Relaxed surfaces of LiEuCu2As2 (P-3m1)

Miller indices refer to the conventional cell with roughly a = 4.2 Å, c = 7.0 Å. A slab's termination, or an adsorbate's site, needn't be the most stable one. Unless it was free, the lattice is the bulk crystal's, which may come from another functional.

A (11-20) slab (12 As, 12 Cu, 6 Eu and 6 Li atoms), relaxed in r2SCAN:
36
Lattice="6.9377 0 0 0.0034 7.178 0 0 0 25.8069" pbc="T T F"
As 5.389 1.293 7.638
As 1.552 5.885 7.638
Eu 3.471 3.589 7.727
Li 0.002 3.589 7.768
Cu 0.799 0.974 8.002
Cu 6.142 6.204 8.002
Eu 3.469 0 9.661
As 1.594 2.417 9.749
As 5.347 4.761 9.749
Cu 5.855 2.352 9.796
Cu 1.086 4.826 9.796
Li 0 0 10.082
Cu 1.158 1.243 11.866
As 5.346 1.175 11.874
Li 0.002 3.589 11.893
Eu 3.471 3.589 11.877
Cu 5.783 5.935 11.866
As 1.596 6.003 11.874
Li 0 0 13.913
Eu 3.469 0 13.929
Cu 5.782 2.346 13.941
As 1.594 2.414 13.933
Cu 1.159 4.832 13.941
As 5.347 4.764 13.933
Li 0.002 3.589 15.725
Cu 1.084 1.237 16.011
Cu 5.857 5.941 16.011
As 5.345 1.172 16.058
Eu 3.471 3.589 16.145
As 1.596 6.006 16.058
Cu 6.14 2.616 17.804
Cu 0.801 4.562 17.804
Li 0 0 18.039
Eu 3.469 0 18.08
As 1.55 2.296 18.169
As 5.391 4.882 18.169

A (11-21) slab (24 As, 24 Cu, 12 Eu and 12 Li atoms), relaxed in r2SCAN:
72
Lattice="7.178 0 0 -0.0066 14.4796 0 0 0 28.2611" pbc="T T F"
As 1.175 9.925 7.707
Li 3.553 8.668 8.014
Cu 6.154 9.248 8.367
As 5.901 6.904 8.549
Cu 0.987 7.781 8.69
Eu 3.567 5.131 9.165
Eu 7.122 12.231 9.163
As 1.315 3.182 9.631
As 4.687 10.585 9.661
Cu 2.325 10.051 9.846
Li 3.58 1.764 10.176
Cu 6.225 2.6 10.191
Cu 4.795 8.087 10.397
As 5.89 0.217 10.472
Li 0.037 9.07 10.499
Cu 0.997 1.009 10.637
As 2.416 7.475 10.593
Eu 0.006 5.636 11.016
Eu 3.574 12.884 11.217
As 4.775 3.869 11.624
As 1.147 11.135 11.712
Cu 2.373 3.398 11.829
Cu 5.888 10.643 11.842
Li 3.541 9.597 12.184
Cu 4.825 1.331 12.415
Li 0.029 2.463 12.4
Cu 1.225 8.434 12.521
As 2.429 0.819 12.567
As 5.983 8.075 12.602
Eu 3.604 6.28 13.133
Eu 7.137 13.533 13.084
As 1.184 4.493 13.659
As 4.75 11.7 13.696
Cu 5.947 4.083 13.792
Cu 2.32 11.282 13.817
Li 3.606 2.973 14.145
Li 7.157 10.181 14.116
Cu 1.265 1.872 14.443
Cu 4.816 9.072 14.469
As 6.013 1.454 14.564
As 2.401 8.662 14.602
Eu 7.16 6.875 15.128
Eu 3.62 14.101 15.177
Cu 2.361 4.721 15.74
As 4.781 5.08 15.659
As 1.156 12.335 15.693
Cu 5.938 11.824 15.846
Li 3.556 10.692 15.861
Li 0.044 3.558 16.076
Cu 4.875 2.512 16.419
Cu 1.212 9.757 16.432
As 2.438 2.02 16.549
As 5.988 9.285 16.637
Eu 0.011 0.27 17.044
Eu 3.58 7.519 17.245
Cu 2.589 12.147 17.623
As 1.17 5.68 17.668
Li 3.549 4.085 17.762
As 4.873 12.938 17.789
Cu 5.969 5.068 17.863
Cu 4.539 10.555 18.069
Li 0.006 11.391 18.085
Cu 1.26 3.104 18.414
As 6.076 2.57 18.599
As 2.271 9.973 18.629
Eu 3.641 0.924 19.098
Eu 0.019 8.025 19.096
Cu 2.599 5.374 19.571
As 4.863 6.252 19.712
Cu 4.61 3.908 19.894
Li 0.032 4.487 20.247
As 2.411 3.23 20.553

A (21-34) slab (20 As, 20 Cu, 10 Eu and 10 Li atoms), relaxed in r2SCAN:
60
Lattice="9.9851 0 0 -4.8227 9.6639 0 0 0 26.3005" pbc="T T F"
As -2.836 6.75 7.695
Li 7.063 3.921 7.98
Eu 5.087 8.861 8.394
Cu 1.716 9.051 8.73
As 7.72 1.338 8.798
Li 4.722 1.241 8.887
As 4.593 3.817 8.864
Cu -1.726 8.549 8.867
Cu -1.389 6.045 9.398
Eu 2.505 5.774 9.477
Cu 5.835 5.764 9.471
As 2.002 0.785 9.769
As 0.26 7.734 9.925
Cu 6.365 2.777 10.321
Eu -0.204 2.703 10.501
Cu 3.293 2.684 10.587
Li -2.828 7.549 10.747
As 4.552 7.341 10.94
As -2.349 4.731 11.135
Cu -1.006 9.448 11.297
Li 4.85 4.541 11.555
Cu -4.216 9.41 11.569
Eu 2.438 9.409 11.576
As 2.015 4.26 11.974
As 5.071 1.726 12.142
Eu -0.151 6.32 12.571
Li 2.209 1.451 12.654
Cu 6.534 6.21 12.711
Cu 3.213 6.286 12.694
As -0.589 1.189 13.11
As -2.333 8.329 13.189
Cu 3.85 3.233 13.605
Cu 0.529 3.308 13.587
Li 4.854 8.068 13.645
Eu 7.214 3.198 13.728
As 1.991 7.792 14.157
As 5.048 5.259 14.325
Cu 1.293 0.109 14.73
Eu 4.625 0.11 14.723
Li 2.213 4.977 14.744
Cu 8.069 0.071 15.002
As -0.573 4.788 15.164
As 2.511 2.177 15.359
Li -0.094 1.97 15.552
Cu 3.77 6.834 15.712
Eu -2.718 6.815 15.797
Cu 0.698 6.741 15.978
As 6.803 1.784 16.374
As 5.061 8.733 16.53
Eu 4.558 3.744 16.822
Cu 1.227 3.754 16.828
Cu -1.534 3.474 16.901
Cu 8.789 0.969 17.431
As 2.47 5.701 17.435
Li 2.341 8.277 17.411
As -0.658 8.18 17.501
Cu 5.347 0.467 17.569
Eu 1.976 0.657 17.905
Li -0.001 5.597 18.319
As -0.087 2.768 18.604

A (11-24) slab (16 As, 16 Cu, 8 Eu and 8 Li atoms), relaxed in r2SCAN:
48
Lattice="7.178 0 0 -0.0033 10.8004 0 0 0 25.8032" pbc="T T F"
As 2.374 9.708 8.017
Li 3.692 1.718 8.097
Cu 4.604 10.125 8.216
As 4.682 4.183 8.328
Eu 3.482 6.927 8.285
Cu 1.278 0.658 9.212
Li 7.08 3.165 9.15
Cu 2.545 3.945 9.257
As 6.066 0.646 9.402
As 1.115 5.794 9.636
Eu 0.027 8.597 9.573
Cu 5.934 5.45 9.94
Cu 4.8 2.566 10.324
As 2.386 2.117 10.756
As 4.77 7.343 10.989
Eu 3.591 10.137 10.954
Li 3.741 4.853 11.087
Cu 2.353 7.011 11.434
Cu 1.209 4.107 11.585
As 5.998 3.769 12.101
Eu 7.14 0.961 12.24
Li 7.146 6.332 12.18
As 1.18 8.941 12.369
Cu 5.945 8.606 12.671
Cu 4.822 5.667 13.131
As 2.409 5.332 13.433
Eu 3.63 2.512 13.563
Li 3.62 7.942 13.622
As 4.769 10.504 13.702
Cu 2.38 10.167 14.217
Cu 1.235 7.262 14.368
Li 7.026 9.42 14.715
Eu -0.002 4.137 14.848
As 5.997 6.931 14.813
As 1.206 1.356 15.046
Cu 5.97 0.906 15.478
Cu 4.832 8.824 15.862
Eu 3.561 5.677 16.229
As 2.473 8.479 16.166
As 4.704 2.827 16.4
Cu 1.043 10.328 16.545
Cu 2.313 2.815 16.591
Li 3.69 0.308 16.653
Eu 0.106 7.346 17.516
As 6.084 10.09 17.475
Cu 6.163 4.149 17.586
Li 7.078 1.755 17.705
As 1.214 4.565 17.785

A (12-32) slab (20 As, 20 Cu, 10 Eu and 10 Li atoms, net moment 0.3 μB), relaxed in r2SCAN with the first 20 atoms held:
60
Lattice="8.0785 0 0 -3.8348 10.1011 0 0 0 28.0544" pbc="T T F"
As -0.293 7.767 11.783
As 3.481 8.733 12.517
Cu 1.971 6.821 12.747
Eu 1.92 0.049 12.782
Cu 6.113 3.379 12.816
Li 0.003 5.1 12.782
As 4.604 1.466 13.046
As 0.299 2.432 13.78
Cu 6.868 0.52 14.01
Eu 2.982 3.849 14.044
Li 1.065 8.9 14.044
Cu -0.904 7.179 14.079
As 5.665 5.266 14.309
As 1.36 6.233 15.043
Cu 3.993 0.878 15.342
Li 5.961 2.599 15.307
Cu -0.149 4.32 15.273
Eu 4.044 7.649 15.307
As -1.351 9.066 15.572
As 2.422 10.033 16.306
Eu -1.945 5.159 7.845
As 0.736 6.316 7.882
Li 4.082 10.043 7.882
Cu 2.238 8.169 8.142
As 4.54 7.532 8.597
Li 1.048 3.837 8.996
Cu 2.822 5.857 9.046
Eu -0.797 8.78 8.995
As 5.575 0.221 9.078
Cu 7.185 1.942 9.376
As 1.359 1.18 9.762
Eu 4.062 2.51 10.295
Cu 0.176 5.92 10.262
Cu 4.229 9.3 10.287
As -1.364 3.99 10.501
Li 2.109 7.723 10.488
As 2.426 4.897 11.22
Cu 0.904 2.972 11.448
Eu 5.086 6.367 11.489
Cu 1.145 9.747 11.488
Li 7.026 1.208 11.669
Li -1.04 6.618 16.452
Eu 0.844 1.316 16.608
Cu 5.118 4.696 16.656
Cu 1.151 7.988 16.66
As 3.528 2.819 16.808
As -0.818 3.683 17.611
Li -0.049 9.903 17.575
Cu 5.696 1.773 17.821
Eu 1.863 5.097 17.855
As 4.506 6.465 18.29
Cu -1.3 5.769 18.633
Cu -1.972 8.186 18.642
Cu 3.194 1.774 18.904
As 0.379 7.462 18.933
Eu 2.964 9.036 19.205
Li 5.063 3.812 19.306
As 1.408 0.281 19.413
Cu -0.259 9.563 19.908
As 5.125 1.261 20.141
